Relaxed structures: Pn-3m Cu2O(110) on Fd-3m Si(110)

3 cells of Cu2O(110) on 4 of Si(110), with [1-11] along [1-10]; the film is strained by +4.6% and +4.6% in the plane and −7.9% along its normal. The learned potential PET-MAD placed the film on the substrate, for up to three pairs of terminations. DFT then relaxed up to 6 Å on each side of the interface, with the rest of the substrate held and the rest of the film rigid, and the same atoms of each slab alone.

The interface (96 Cu, 8 H, 48 O and 96 Si atoms), relaxed in r2SCAN+rVV10:
248
Lattice="7.6806 0 0 0 10.862 0 0 0 57.6" pbc="T T F"
H 0.008 2.223 6.663
H 3.848 2.223 6.663
H 1.932 4.58 6.663
H 5.772 4.58 6.663
H 0.008 7.654 6.663
H 3.848 7.654 6.663
H 1.932 10.011 6.663
H 5.772 10.011 6.663
Si 1.927 0.02 7.878
Si 5.768 0.02 7.878
Si 0.008 1.355 7.879
Si 3.849 1.355 7.879
Si 1.927 5.451 7.878
Si 5.768 5.451 7.878
Si 0.008 6.786 7.879
Si 3.849 6.786 7.879
Si 0.006 2.723 9.779
Si 3.846 2.723 9.779
Si 1.927 4.077 9.777
Si 5.767 4.077 9.777
Si 0.006 8.154 9.779
Si 3.846 8.154 9.779
Si 1.927 9.508 9.777
Si 5.767 9.508 9.777
Si 1.922 0.004 11.693
Si 5.763 0.004 11.693
Si 0.004 1.359 11.691
Si 3.844 1.359 11.691
Si 1.922 5.435 11.693
Si 5.763 5.435 11.693
Si 0.004 6.79 11.691
Si 3.844 6.79 11.691
Si 0 2.716 13.606
Si 3.84 2.716 13.606
Si 1.92 4.073 13.606
Si 5.76 4.073 13.606
Si 0 8.146 13.606
Si 3.84 8.146 13.606
Si 1.92 9.504 13.606
Si 5.76 9.504 13.606
Si 1.92 0 15.526
Si 5.76 0 15.526
Si 0 1.358 15.526
Si 3.84 1.358 15.526
Si 1.92 5.431 15.526
Si 5.76 5.431 15.526
Si 0 6.789 15.526
Si 3.84 6.789 15.526
Si 0 2.716 17.446
Si 3.84 2.716 17.446
Si 1.92 4.073 17.446
Si 5.76 4.073 17.446
Si 0 8.146 17.446
Si 3.84 8.146 17.446
Si 1.92 9.504 17.446
Si 5.76 9.504 17.446
Si 1.92 0 19.366
Si 5.76 0 19.366
Si 0 1.358 19.366
Si 3.84 1.358 19.366
Si 1.92 5.431 19.366
Si 5.76 5.431 19.366
Si 0 6.789 19.366
Si 3.84 6.789 19.366
Si 0 2.716 21.287
Si 3.84 2.716 21.287
Si 1.92 4.073 21.287
Si 5.76 4.073 21.287
Si 0 8.146 21.287
Si 3.84 8.146 21.287
Si 1.92 9.504 21.287
Si 5.76 9.504 21.287
Si 1.92 0 23.207
Si 5.76 0 23.207
Si 0 1.358 23.207
Si 3.84 1.358 23.207
Si 1.92 5.431 23.207
Si 5.76 5.431 23.207
Si 0 6.789 23.207
Si 3.84 6.789 23.207
Si 3.854 2.762 25.092
Si 7.671 2.761 25.093
Si 1.909 9.445 25.071
Si 5.773 9.474 25.096
Si 1.924 4.091 25.163
Si 5.763 4.129 25.178
Si 3.852 8.13 25.163
Si 7.669 8.087 25.171
Si 1.919 0.019 26.875
Si 5.773 0.027 26.937
Si 3.842 1.349 26.928
Si 0.006 1.369 26.942
Si 1.918 5.438 27.146
Si 5.76 5.373 27.233
Si 3.882 6.82 27.161
Si 7.665 6.784 27.183
Si 5.721 9.711 28.941
Si 1.866 9.779 28.911
Si 3.872 2.448 28.979
Si 0.096 2.514 28.978
Si 7.67 8.363 28.961
Si 5.79 3.799 29.06
Si 2.003 3.87 29.16
Cu 2.916 6.079 29.173
Si 3.807 8.406 29.186
Cu 3.308 0.317 30.004
Cu 0.947 0.701 30.295
O 0.17 7.7 30.547
Cu 5.568 0.357 30.629
O 5.779 4.617 30.601
O 1.826 4.056 30.918
Cu 4.708 6.205 30.945
O 4.047 8.043 30.911
Cu 2.084 7.531 31.026
Cu 7.602 4.258 31.217
Cu 7.408 9.467 31.321
Cu 2.793 2.379 31.363
O 7.215 0.437 31.664
O 4.004 0.962 31.838
Cu 2.531 5.32 32.144
Cu 7.175 6.989 32.117
Cu 5.061 3.795 32.169
Cu 4.898 9.091 32.251
Cu 0.19 1.817 32.629
Cu 2.652 10.836 32.583
O 4.406 2.869 33.642
O 2.989 6.442 33.591
Cu 5.037 1.064 33.74
Cu 4.846 6.412 33.67
Cu 2.3 8.163 33.686
O 5.584 10.099 33.692
Cu 2.553 2.984 33.828
Cu 7.506 4.687 33.761
O 6.702 6.357 33.769
O 1.625 9.881 33.803
Cu 7.438 9.965 33.821
O 0.69 3.065 33.893
Cu 2.372 0.138 35.111
Cu 7.491 1.947 35.108
Cu 4.932 3.759 35.111
Cu 2.371 5.567 35.108
Cu 7.492 7.379 35.111
Cu 4.931 9.188 35.108
Cu 4.93 1.048 36.491
O 6.787 0.957 36.491
O 3.073 1.133 36.491
Cu 2.368 2.854 36.492
O 1.667 4.578 36.491
Cu 7.49 4.668 36.491
O 5.633 4.753 36.491
Cu 4.928 6.474 36.492
O 4.227 8.199 36.491
Cu 2.37 8.289 36.491
O 0.513 8.374 36.491
Cu 7.488 10.095 36.492
Cu 2.371 0.136 37.87
Cu 7.492 1.948 37.873
Cu 4.931 3.757 37.87
Cu 2.372 5.569 37.873
Cu 7.491 7.378 37.87
Cu 4.932 9.19 37.873
Cu 4.928 1.043 39.254
O 4.227 2.768 39.253
O 0.513 2.943 39.253
Cu 2.37 2.858 39.252
Cu 7.488 4.664 39.254
O 6.787 6.388 39.253
Cu 4.93 6.479 39.252
O 3.073 6.564 39.253
Cu 2.368 8.285 39.254
O 1.667 10.009 39.253
Cu 7.49 10.1 39.252
O 5.633 10.184 39.253
Cu 2.372 0.138 40.635
Cu 7.491 1.947 40.632
Cu 4.932 3.759 40.635
Cu 2.371 5.567 40.632
Cu 7.492 7.379 40.635
Cu 4.931 9.188 40.632
Cu 4.93 1.048 42.014
O 6.787 0.957 42.015
O 3.073 1.133 42.015
Cu 2.368 2.854 42.016
O 1.667 4.578 42.015
Cu 7.49 4.668 42.014
O 5.633 4.753 42.015
Cu 4.928 6.474 42.016
O 4.227 8.199 42.015
Cu 2.37 8.289 42.014
O 0.513 8.374 42.015
Cu 7.488 10.095 42.016
Cu 2.371 0.136 43.394
Cu 7.492 1.948 43.397
Cu 4.931 3.757 43.394
Cu 2.372 5.569 43.397
Cu 7.491 7.378 43.394
Cu 4.932 9.19 43.397
Cu 4.928 1.043 44.778
O 4.227 2.768 44.777
O 0.513 2.943 44.777
Cu 2.37 2.858 44.776
Cu 7.488 4.664 44.778
O 6.787 6.388 44.777
Cu 4.93 6.479 44.776
O 3.073 6.564 44.777
Cu 2.368 8.285 44.778
O 1.667 10.009 44.777
Cu 7.49 10.1 44.776
O 5.633 10.184 44.777
Cu 2.372 0.138 46.158
Cu 7.491 1.947 46.156
Cu 4.932 3.759 46.158
Cu 2.371 5.567 46.156
Cu 7.492 7.379 46.158
Cu 4.931 9.188 46.156
Cu 4.956 1.108 47.529
O 3.088 1.159 47.493
Cu 2.419 2.906 47.532
Cu 7.516 4.729 47.529
O 5.648 4.78 47.493
Cu 4.98 6.527 47.532
Cu 2.395 8.35 47.529
O 0.527 8.4 47.493
Cu 7.54 10.147 47.532
O 6.826 1.016 47.589
O 1.705 4.637 47.589
O 4.266 8.257 47.589
Cu 4.824 3.611 48.711
Cu 7.384 7.232 48.711
Cu 2.264 10.852 48.711
Cu 7.557 2.045 48.964
Cu 2.436 5.666 48.964
Cu 4.996 9.287 48.964
Cu 5.034 1.134 50.245
Cu 2.41 2.996 50.241
Cu 7.594 4.755 50.245
Cu 4.97 6.617 50.241
Cu 2.474 8.376 50.245
Cu 7.53 10.237 50.241
O 4.262 2.826 50.348
O 0.596 3.071 50.288
O 6.823 6.447 50.348
O 3.156 6.691 50.288
O 1.702 10.068 50.348
O 5.716 10.312 50.288
Cu 2.755 0.702 50.927
Cu 5.315 4.322 50.927
Cu 0.195 7.943 50.927

The strained slab of Pn-3m Cu2O(110) alone (96 Cu and 48 O atoms), relaxed in r2SCAN+rVV10:
144
Lattice="7.6806 0 0 0 10.862 0 0 0 33.6" pbc="T T F"
Cu 1.255 0.853 6.635
Cu 3.751 4.875 6.741
Cu 3.612 10.173 6.655
O 3.229 1.175 6.832
O 0.396 8.21 6.921
O 7.032 0.865 6.965
O 1.812 4.63 6.954
O 5.684 5.024 6.984
O 4.078 8.385 6.981
Cu 5.181 1.177 7.128
Cu 2.445 2.89 7.139
Cu 7.587 4.827 7.147
Cu 2.208 8.186 7.125
Cu 7.425 9.893 7.126
Cu 5.108 6.825 7.165
Cu 7.539 1.979 8.389
Cu 5.249 3.856 8.393
Cu 2.203 5.699 8.447
Cu 7.468 7.347 8.385
Cu 4.989 9.162 8.443
Cu 2.66 0.473 8.604
O 4.385 2.865 9.739
Cu 5.052 1.123 9.771
Cu 2.501 2.906 9.781
O 0.62 2.997 9.766
Cu 7.564 4.717 9.784
Cu 4.953 6.592 9.81
O 3.088 6.673 9.781
Cu 2.423 8.408 9.808
O 1.766 10.144 9.768
O 5.731 10.247 9.78
Cu 7.591 10.185 9.806
O 6.811 6.427 9.86
Cu 2.461 0.224 11.163
Cu 7.58 2.033 11.16
Cu 5.021 3.845 11.163
Cu 2.46 5.653 11.16
Cu 7.581 7.465 11.163
Cu 5.02 9.274 11.16
O 6.876 1.043 12.543
Cu 5.019 1.134 12.542
O 3.162 1.219 12.543
Cu 2.457 2.94 12.544
O 1.756 4.664 12.543
O 5.722 4.839 12.543
Cu 7.579 4.754 12.542
Cu 5.017 6.561 12.544
O 4.316 8.285 12.543
Cu 2.459 8.375 12.542
O 0.602 8.46 12.543
Cu 7.577 10.181 12.544
Cu 2.46 0.222 13.922
Cu 7.581 2.034 13.925
Cu 5.02 3.843 13.922
Cu 2.461 5.655 13.925
Cu 7.58 7.464 13.922
Cu 5.021 9.276 13.925
Cu 5.017 1.129 15.306
Cu 2.459 2.944 15.304
O 4.316 2.854 15.305
O 0.602 3.029 15.305
Cu 7.577 4.75 15.306
O 6.876 6.474 15.305
O 3.162 6.65 15.305
Cu 5.019 6.565 15.304
Cu 2.457 8.371 15.306
O 1.756 10.095 15.305
Cu 7.579 10.185 15.304
O 5.722 10.271 15.305
Cu 2.461 0.224 16.686
Cu 7.58 2.033 16.684
Cu 5.021 3.845 16.686
Cu 2.46 5.653 16.684
Cu 7.581 7.465 16.686
Cu 5.02 9.274 16.684
O 6.876 1.043 18.066
Cu 5.019 1.134 18.066
O 3.162 1.219 18.067
Cu 2.457 2.94 18.068
O 1.756 4.664 18.066
O 5.722 4.839 18.067
Cu 7.579 4.754 18.066
Cu 5.017 6.561 18.068
O 4.316 8.285 18.066
Cu 2.459 8.375 18.066
O 0.602 8.46 18.067
Cu 7.577 10.181 18.068
Cu 2.46 0.222 19.445
Cu 7.581 2.034 19.448
Cu 5.02 3.843 19.445
Cu 2.461 5.655 19.448
Cu 7.58 7.464 19.445
Cu 5.021 9.276 19.448
Cu 5.017 1.129 20.83
Cu 2.459 2.944 20.828
O 4.316 2.854 20.828
O 0.602 3.029 20.829
Cu 7.577 4.75 20.83
O 6.876 6.474 20.828
O 3.162 6.65 20.829
Cu 5.019 6.565 20.828
Cu 2.457 8.371 20.83
O 1.756 10.095 20.828
Cu 7.579 10.185 20.828
O 5.722 10.271 20.829
Cu 2.461 0.224 22.21
Cu 7.58 2.033 22.207
Cu 5.021 3.845 22.21
Cu 2.46 5.653 22.207
Cu 7.581 7.465 22.21
Cu 5.02 9.274 22.207
O 3.177 1.245 23.545
O 5.737 4.866 23.545
O 0.616 8.486 23.545
O 6.915 1.102 23.64
Cu 5.045 1.194 23.581
Cu 2.508 2.992 23.584
O 1.794 4.723 23.64
Cu 7.605 4.815 23.581
Cu 5.069 6.613 23.584
O 4.354 8.343 23.64
Cu 2.484 8.435 23.581
Cu 7.629 10.233 23.584
Cu 2.353 0.076 24.763
Cu 4.913 3.697 24.763
Cu 7.473 7.318 24.763
Cu 7.646 2.131 25.016
Cu 2.525 5.752 25.016
Cu 5.085 9.373 25.016
Cu 5.123 1.22 26.297
Cu 2.499 3.082 26.292
O 0.685 3.157 26.34
Cu 0.002 4.841 26.297
Cu 5.059 6.703 26.292
O 3.245 6.777 26.34
Cu 2.563 8.462 26.297
Cu 7.619 10.323 26.292
O 5.805 10.398 26.34
O 4.351 2.912 26.399
O 6.912 6.533 26.399
O 1.791 10.153 26.399
Cu 2.844 0.788 26.979
Cu 5.404 4.408 26.979
Cu 0.284 8.029 26.979
